Relaxed structures from a DFT study of these cases:
- tetrakis(dimethylamido)zirconium adsorbed on a full inhibitor layer of butanethiol (bound by BuSH → C4H9S* + ½ H2; 6.1 per nm²) on bare Cu(111)
- the reaction [C4H9S]* + Zr(NMe2)4 → NMe2* + [C4H9S]Zr(NMe2)3* (Zr(NMe2)4 = tetrakis(dimethylamido)zirconium) at a full inhibitor layer of butanethiol (bound by BuSH → C4H9S* + ½ H2; 6.1 per nm²) on bare Cu(111)
- the reaction Zr(NMe2)4 → C8H23N4Zr* + H* (by C-H scission; Zr(NMe2)4 = tetrakis(dimethylamido)zirconium) at a full inhibitor layer of butanethiol (bound by BuSH → C4H9S* + ½ H2; 6.1 per nm²) on bare Cu(111)
- tetrakis(dimethylamido)zirconium adsorbed on a full inhibitor layer of butanethiol (bound by BuSH → C4H9S* + ½ H2; 6.1 per nm²), less one molecule per cell, on bare Cu(111)
- the reaction Zr(NMe2)4 → C8H23N4Zr* + H* (by C-H scission; Zr(NMe2)4 = tetrakis(dimethylamido)zirconium) at a full inhibitor layer of butanethiol (bound by BuSH → C4H9S* + ½ H2; 6.1 per nm²), less one molecule per cell, on bare Cu(111)
- the reaction [C4H9S]* + Zr(NMe2)4 → NMe2* + [C4H9S]Zr(NMe2)3 (Zr(NMe2)4 = tetrakis(dimethylamido)zirconium) at a full inhibitor layer of butanethiol (bound by BuSH → C4H9S* + ½ H2; 6.1 per nm²), less one molecule per cell, on bare Cu(111)
- the reaction Zr(NMe2)4 → Zr(NMe2)3* + NMe2* (Zr(NMe2)4 = tetrakis(dimethylamido)zirconium) at a full inhibitor layer of butanethiol (bound by BuSH → C4H9S* + ½ H2; 6.1 per nm²), less one molecule per cell, on bare Cu(111)

They can include metastable forms and reference structures, such as a clean host or a free molecule. Learned potentials proposed many of the starting structures, and made any amorphous part.

A molecule (C10H27N3SZr), relaxed in r2SCAN+rVV10:
42
C10H27N3SZr
C -2.941 -1.291 -3.121
C -1.454 -1.554 -2.931
C -1.139 -2.132 -1.558
C 0.335 -2.441 -1.334
S 1.451 -0.978 -1.394
H -3.522 -2.212 -3.028
H -3.315 -0.594 -2.366
H -3.152 -0.861 -4.101
H -0.885 -0.631 -3.064
H -1.098 -2.248 -3.7
H -1.491 -1.432 -0.789
H -1.706 -3.062 -1.419
H 0.696 -3.115 -2.114
H 0.481 -2.952 -0.38
Zr 0.818 0.459 0.553
C -2.316 0.962 1.023
N -1.087 1.14 0.288
C -1.282 1.859 -0.958
H -3.059 0.396 0.44
H -2.13 0.422 1.953
H -2.775 1.927 1.281
H -0.341 1.932 -1.516
H -1.647 2.881 -0.786
H -2.003 1.35 -1.613
C 0.007 -1.692 2.367
N 0.917 -0.566 2.314
C 1.771 -0.485 3.474
H -0.623 -1.729 1.467
H -0.672 -1.63 3.23
H 0.539 -2.653 2.428
H 2.44 0.373 3.396
H 1.185 -0.37 4.397
H 2.387 -1.389 3.591
C 3.505 1.512 0.728
N 2.156 1.981 0.47
C 2.095 3.388 0.157
H 3.507 0.432 0.932
H 4.164 1.671 -0.136
H 3.954 2.012 1.598
H 1.063 3.69 -0.031
H 2.479 4.001 0.985
H 2.691 3.63 -0.733
